Relaxed surfaces of NV7Sc8O32 (I-42m)

Miller indices refer to the conventional cell with roughly a = 9.5 Å, c = 12.1 Å. A slab's termination, or an adsorbate's site, needn't be the most stable one. Unless it was free, the lattice is the bulk crystal's, which may come from another functional.

A (110) slab (2 N, 64 O, 16 Sc and 14 V atoms), relaxed in r2SCAN with the first 40 atoms held:
96
Lattice="9.0481 0 0 -1.066 8.9851 0 0 0 27.6944" pbc="T T F"
O 2.823 0.05 12.129
Sc 0.913 1.028 12.129
O -0.283 2.809 12.129
V 2.939 3.308 12.098
O 4.644 3.274 12.118
O 2.704 4.997 12.118
V 4.524 0 12.16
O 7.761 0.505 12.202
Sc 6.52 2.246 12.16
V -0.533 4.493 12.16
O 6.814 4.542 12.19
Sc 4.904 5.52 12.19
Sc 1.463 6.739 12.16
O 3.708 7.302 12.19
O -0.413 7.766 12.202
V 6.93 7.801 12.221
O 2.273 2.558 13.435
O 5.227 0.837 13.465
O 0.216 5.289 13.465
O 6.15 6.923 13.48
O 0.707 0.796 14.214
O 6.868 2.575 14.244
O 1.748 7.124 14.244
O 4.565 5.139 14.463
V 0 0 15.542
O 7.349 0.086 15.542
O 3.373 0.693 15.542
Sc 5.584 1.239 15.542
Sc 2.121 2.388 15.542
O 4.223 3.13 15.542
O 0.29 3.431 15.542
V 7.618 3.39 15.542
N 3.991 4.493 15.542
O 2.61 4.563 15.542
O 7.284 5.028 15.542
Sc 0.572 5.691 15.542
Sc 5.861 6.597 15.542
O -0.781 7.308 15.542
O 4.134 7.826 15.542
V 2.469 7.964 15.542
O 0.348 0.391 7.492
O 6.668 2.372 7.481
O 1.57 6.901 7.481
O 4.754 5.351 7.557
N 7.595 8.55 7.998
O 7.952 7.366 8.261
O 6.378 8.764 8.261
O 3.183 0.521 8.496
O 0.142 3.222 8.496
V 7.481 3.287 8.619
O 7.348 5.032 8.629
V 2.382 7.816 8.619
O 4.131 7.89 8.629
O 4.289 2.787 8.674
V 3.949 4.445 8.716
O 2.262 4.588 8.674
Sc 5.466 1.183 8.819
Sc 0.53 5.567 8.819
Sc 5.829 6.561 8.879
Sc 1.552 1.747 9.05
O 6.845 2.525 10.018
O 1.701 7.095 10.018
O 4.661 5.247 10.091
O 0.601 0.677 10.192
O 5.249 0.791 10.831
O 2.247 2.529 10.782
O 0.167 5.306 10.831
O 6.257 7.043 10.853
O 4.569 5.143 16.62
O 0.732 0.824 16.841
O 6.863 2.563 16.83
O 1.736 7.117 16.83
O 5.199 0.843 17.62
O 0.225 5.262 17.62
O 6.164 6.939 17.584
O 2.289 2.576 17.672
Sc 0.987 1.111 18.845
Sc 4.937 5.557 18.768
Sc 6.497 2.211 18.852
Sc 1.431 6.712 18.852
V 6.896 7.762 18.949
V 4.534 0.027 18.997
O 7.769 0.493 18.993
V -0.507 4.505 18.997
O 6.817 4.521 18.98
O 3.686 7.302 18.98
O -0.426 7.773 18.993
O 8.712 2.78 19.087
V 2.948 3.318 19.065
O 4.684 3.338 19.087
O 2.763 5.045 19.087
O 1.735 8.979 19.087
O 6.123 6.893 20.123
O 5.331 0.887 20.17
O 2.153 2.423 20.212
O 0.253 5.398 20.17

A (001) slab (2 N, 64 O, 16 Sc and 14 V atoms), relaxed in r2SCAN:
96
Lattice="9.5663 0 0 0 9.5663 0 0 0 26.9185" pbc="T T F"
O 8.148 4.002 6.996
O 1.418 5.564 6.996
O 8.547 1.405 7.308
O 1.019 8.161 7.308
O 5.94 1.88 7.552
O 3.626 7.686 7.552
Sc 4.783 0 7.747
V 0 4.783 7.693
V 7.431 2.532 7.926
V 2.135 7.034 7.926
Sc 0 0 8.149
O 3.127 0.974 8.108
O 6.439 8.592 8.108
O 0.676 3.665 8.747
O 8.89 5.901 8.747
O 3.742 3.887 9.211
O 5.824 5.679 9.211
Sc 2.462 2.327 9.3
Sc 7.104 7.24 9.3
O 7.584 2.715 9.608
O 1.982 6.852 9.608
O 0.806 0.767 9.819
O 8.76 8.799 9.819
V 4.783 4.783 10.2
Sc 0 4.783 10.634
N 0 0 10.723
O 3.335 1.543 10.99
O 6.231 8.023 10.99
O 1.493 3.36 11.065
O 8.073 6.206 11.065
O 5.663 3.799 11.315
O 3.903 5.767 11.315
O 8.822 0.773 11.502
O 0.744 8.793 11.502
Sc 7.139 2.429 11.846
Sc 2.428 7.137 11.846
V 2.419 2.377 12.113
V 7.147 7.189 12.113
O 8.671 3.859 12.262
O 0.895 5.708 12.262
O 5.779 0.954 12.474
O 3.788 8.612 12.474
O 1.55 1.396 13.211
O 3.383 3.256 13.198
O 6.183 6.31 13.198
O 8.016 8.17 13.211
V 4.783 0 13.416
Sc 4.783 4.783 13.398
Sc 0 0 13.52
V 0 4.783 13.503
O 8.166 1.527 13.72
O 6.333 3.387 13.708
O 3.233 6.179 13.708
O 1.4 8.039 13.72
O 0.996 3.829 14.444
O 8.571 5.737 14.444
O 3.888 0.925 14.657
O 5.678 8.642 14.657
V 7.202 2.406 14.805
V 2.364 7.16 14.805
Sc 2.356 2.354 15.073
Sc 7.211 7.213 15.073
O 4.039 4.01 15.417
O 5.527 5.556 15.417
O 0.88 0.984 15.603
O 8.686 8.582 15.603
O 6.276 1.423 15.854
O 8.118 3.24 15.929
O 1.448 6.326 15.929
O 3.29 8.144 15.854
N 4.783 4.783 16.195
Sc 4.783 0 16.284
V 0 0 16.718
O 5.589 4.016 17.1
O 3.977 5.551 17.1
O 2.801 2.068 17.311
O 6.765 7.498 17.311
Sc 7.245 2.457 17.619
Sc 2.321 7.11 17.619
O 8.525 0.896 17.708
O 1.041 8.67 17.708
O 5.459 1.118 18.171
O 4.107 8.448 18.171
O 7.91 3.809 18.811
Sc 4.783 4.783 18.769
O 1.656 5.757 18.811
V 2.648 2.251 18.992
V 6.918 7.315 18.992
V 4.783 0 19.225
Sc 0 4.783 19.172
O 1.157 2.903 19.367
O 8.41 6.663 19.367
O 3.764 3.378 19.61
O 5.802 6.188 19.61
O 3.365 0.781 19.923
O 6.201 8.785 19.923

A (112) slab (3 N, 96 O, 24 Sc and 21 V atoms), relaxed in r2SCAN with the first 48 atoms held:
144
Lattice="9.0481 0 0 0 13.5287 0 0 0 27.5116" pbc="T T F"
Sc 3.187 6.764 11.943
Sc 7.586 3.382 12.084
Sc 7.586 10.147 12.084
Sc 2.936 0 12.226
O 2.898 4.703 12.269
O 2.898 8.826 12.269
O 7.237 1.297 12.413
O 2.784 2.106 12.396
O 2.784 11.422 12.396
O 7.237 12.231 12.413
O 7.3 5.467 12.469
O 7.3 8.062 12.469
O 5.34 3.413 12.647
O 5.34 10.116 12.647
O 0.781 6.764 12.653
O 0.834 0 12.967
O 0.413 3.424 13.112
V 2.118 3.443 13.146
O 0.413 10.105 13.112
V 2.118 10.085 13.146
V 6.488 0 13.228
O 4.914 6.764 13.171
O 4.767 0 13.269
V 6.579 6.764 13.309
N 1.066 0 14.33
V 5.59 3.382 14.33
V 1.066 6.764 14.33
V 5.59 10.147 14.33
O 2.447 0 14.4
O 7.291 3.351 14.38
O 2.765 6.764 14.416
O 7.291 10.177 14.38
O 2.353 3.424 14.835
O 2.353 10.105 14.835
O 6.821 0 14.866
O 0.492 1.079 14.977
O 6.741 6.764 15.023
O 0.492 12.45 14.977
O 4.841 2.077 15.127
O 0.359 5.437 15.126
O 0.359 8.092 15.126
O 4.841 11.452 15.127
O 4.887 4.687 15.168
O 4.887 8.842 15.168
Sc 0.153 3.352 15.358
Sc 0.153 10.177 15.358
Sc 4.485 0 15.529
Sc 4.53 6.764 15.569
O 2.435 5.368 7.616
O 2.435 8.161 7.616
O 6.814 2.012 7.738
O 6.693 4.769 7.687
O 6.693 8.759 7.687
O 6.814 11.517 7.738
O 0.072 6.764 7.824
O 2.351 1.365 7.857
O 2.351 12.164 7.857
Sc 7.109 0 7.959
Sc 2.535 3.393 7.952
Sc 7.136 6.764 8.041
Sc 2.535 10.135 7.952
O 0.014 0 8.277
O 4.974 0 8.289
O 0.43 3.401 8.262
V 1.698 6.764 8.28
O 0.43 10.127 8.262
O 4.47 3.339 8.55
V 6.201 3.393 8.504
O 4.794 6.764 8.53
V 6.201 10.135 8.504
O 4.47 10.19 8.55
V 1.686 0 8.598
N 4.58 6.764 9.715
V 5.136 0 9.925
V 0.572 3.359 9.915
O 7.085 6.764 9.871
V 0.572 10.17 9.915
O 6.892 0 9.982
O 2.322 3.404 9.978
O 1.764 6.764 10.029
O 2.322 10.125 9.978
O 6.389 3.418 10.249
O 6.389 10.111 10.249
O 1.73 0 10.382
O 4.399 5.706 10.395
O 4.399 7.823 10.395
O 4.39 1.322 10.694
O 8.872 2.033 10.693
O 8.892 4.662 10.691
O 8.892 8.866 10.691
O 8.872 11.496 10.693
O 4.39 12.207 10.694
Sc 4.248 3.332 10.845
Sc 4.248 10.197 10.845
Sc 8.604 6.764 10.998
Sc 8.655 0 11.171
Sc 8.207 0 16.383
Sc 3.505 3.399 16.591
Sc 3.505 10.13 16.591
Sc 8.22 6.764 16.657
O 7.971 2.035 16.794
O 7.8 4.645 16.782
O 7.8 8.884 16.782
O 7.971 11.493 16.794
O 3.311 1.308 16.91
O 3.311 12.22 16.91
O 3.467 5.457 16.983
O 3.467 8.072 16.983
O 1.352 3.378 17.247
O 1.352 10.151 17.247
O 5.841 0 17.381
O 1.093 6.764 17.483
O 0.811 0 17.648
O 5.396 3.347 17.558
V 7.152 3.337 17.589
O 5.396 10.181 17.558
V 7.152 10.192 17.589
V 2.557 0 17.707
V 2.759 6.764 17.864
O 5.226 6.764 18.528
O 7.85 6.764 18.547
V 1.499 3.393 18.998
V 1.499 10.136 18.998
V 5.964 0 19.1
O 3.234 3.484 19.105
O 3.234 10.044 19.105
O 2.734 0 19.339
O 7.251 3.464 19.251
O 7.251 10.065 19.251
O 7.645 0 19.402
Sc 0.422 6.764 19.466
O 2.673 6.764 19.51
Sc 5.185 3.417 19.569
Sc 5.185 10.112 19.569
Sc 0.566 0 19.658
O 0.804 4.734 19.709
O 0.804 8.794 19.709
O 5.323 1.438 19.804
O 0.903 2.007 19.775
N 5.343 6.764 19.753
O 0.903 11.522 19.775
O 5.323 12.091 19.804
O 5.395 5.673 20.39
O 5.395 7.856 20.39

A (100) slab (3 N, 96 O, 24 Sc and 21 V atoms), relaxed in r2SCAN with the first 62 atoms held:
144
Lattice="9.5663 0 0 0 12.0185 0 0 0 28.7495" pbc="T T F"
O 1.504 0.478 11.733
O 3.325 2.758 11.72
O 6.273 3.422 11.688
O 8.122 5.532 11.674
O 1.444 6.487 11.674
O 3.294 8.596 11.688
O 6.241 9.261 11.72
O 8.062 11.541 11.733
O 5.722 1.064 12.239
O 8.665 1.912 12.233
O 0.901 10.106 12.233
O 3.844 10.954 12.239
O 0.945 4.097 12.277
O 8.622 7.921 12.277
O 4.02 5.145 12.415
O 5.546 6.874 12.415
Sc 0 0 13.178
V 4.783 0 13.178
V 0 3.005 13.178
Sc 4.783 3.194 13.178
Sc 0 6.009 13.178
N 4.783 6.009 13.178
Sc 4.783 8.824 13.178
V 0 9.014 13.178
O 5.546 5.145 13.941
O 4.02 6.874 13.941
O 3.844 1.064 14.116
O 0.901 1.912 14.122
O 8.622 4.097 14.079
O 0.945 7.921 14.079
O 8.665 10.106 14.122
O 5.722 10.954 14.116
O 8.062 0.478 14.622
O 6.241 2.758 14.636
O 3.325 9.261 14.636
O 1.504 11.541 14.622
O 3.294 3.422 14.667
O 1.444 5.532 14.682
O 8.122 6.487 14.682
O 6.273 8.596 14.667
V 7.131 1.584 15.526
Sc 7.153 4.635 15.548
Sc 2.413 7.384 15.548
V 2.435 10.434 15.526
Sc 2.37 1.375 15.591
V 2.348 4.425 15.613
V 7.218 7.594 15.613
Sc 7.196 10.644 15.591
O 6.228 0.478 16.457
O 8.077 2.587 16.471
O 1.458 3.251 16.503
O 3.279 5.532 16.516
O 6.287 6.487 16.516
O 8.108 8.767 16.503
O 1.489 9.431 16.471
O 3.339 11.541 16.457
O 5.684 4.097 17.016
O 8.628 4.945 17.022
O 0.939 7.074 17.022
O 3.882 7.921 17.016
O 3.839 1.912 17.06
O 5.728 10.106 17.06
O 4.089 1.706 7.415
O 5.495 4.294 7.422
O 4.071 7.724 7.422
O 5.477 10.312 7.415
O 9.194 4.497 7.497
O 0.372 7.521 7.497
O 0.701 0.885 7.681
O 8.865 11.134 7.681
V 4.795 2.997 8.269
V 0 6.009 8.287
V 4.772 9.022 8.269
N 0 0 8.409
Sc 4.783 0 8.513
Sc 9.546 2.723 8.485
Sc 4.783 6.009 8.506
Sc 0.02 9.296 8.485
O 8.733 0.837 9.214
O 5.811 1.92 9.218
O 3.773 4.031 9.23
O 5.793 7.987 9.23
O 3.755 10.099 9.218
O 0.834 11.181 9.214
O 1.233 5.452 9.304
O 8.333 6.566 9.304
O 8.106 3.257 9.848
O 1.461 8.761 9.848
O 3.331 0.528 9.92
O 1.459 2.71 9.894
O 8.107 9.308 9.894
O 6.235 11.491 9.92
O 6.124 5.508 9.967
O 3.443 6.51 9.967
V 7.207 4.441 10.743
V 2.36 7.578 10.743
Sc 7.185 1.39 10.753
V 2.398 1.622 10.831
Sc 2.444 4.665 10.779
Sc 7.123 7.354 10.779
V 7.168 10.396 10.831
Sc 2.381 10.628 10.753
O 0.745 0.87 17.155
O 8.821 11.149 17.155
N 0 0 17.901
V 4.779 3.006 17.949
V 0 6.009 17.946
V 4.788 9.013 17.949
Sc 4.783 0 18.016
Sc 0.012 2.831 17.972
Sc 4.783 6.009 18.016
Sc 9.554 9.188 17.972
O 8.778 0.848 18.672
O 0.788 11.171 18.672
O 5.746 1.904 18.824
O 3.82 10.115 18.824
O 3.842 4.104 18.871
O 0.938 4.917 18.867
O 8.628 7.101 18.867
O 5.724 7.915 18.871
O 1.369 2.456 19.491
O 8.197 3.295 19.463
O 6.168 5.437 19.527
O 3.398 6.581 19.527
O 1.37 8.723 19.463
O 8.197 9.563 19.491
O 3.413 0.521 19.551
O 6.153 11.497 19.551
Sc 7.26 1.337 20.142
Sc 2.306 10.681 20.142
Sc 2.401 4.658 20.255
Sc 7.165 7.361 20.255
V 2.392 1.58 20.52
V 7.198 4.347 20.454
V 2.368 7.671 20.454
V 7.175 10.438 20.52
O 1.666 0.26 21.324
O 6.541 3.041 21.303
O 7.916 5.63 21.302
O 1.65 6.389 21.302
O 3.025 8.977 21.303
O 7.9 11.758 21.324
O 3.003 2.955 21.351
O 6.564 9.064 21.351
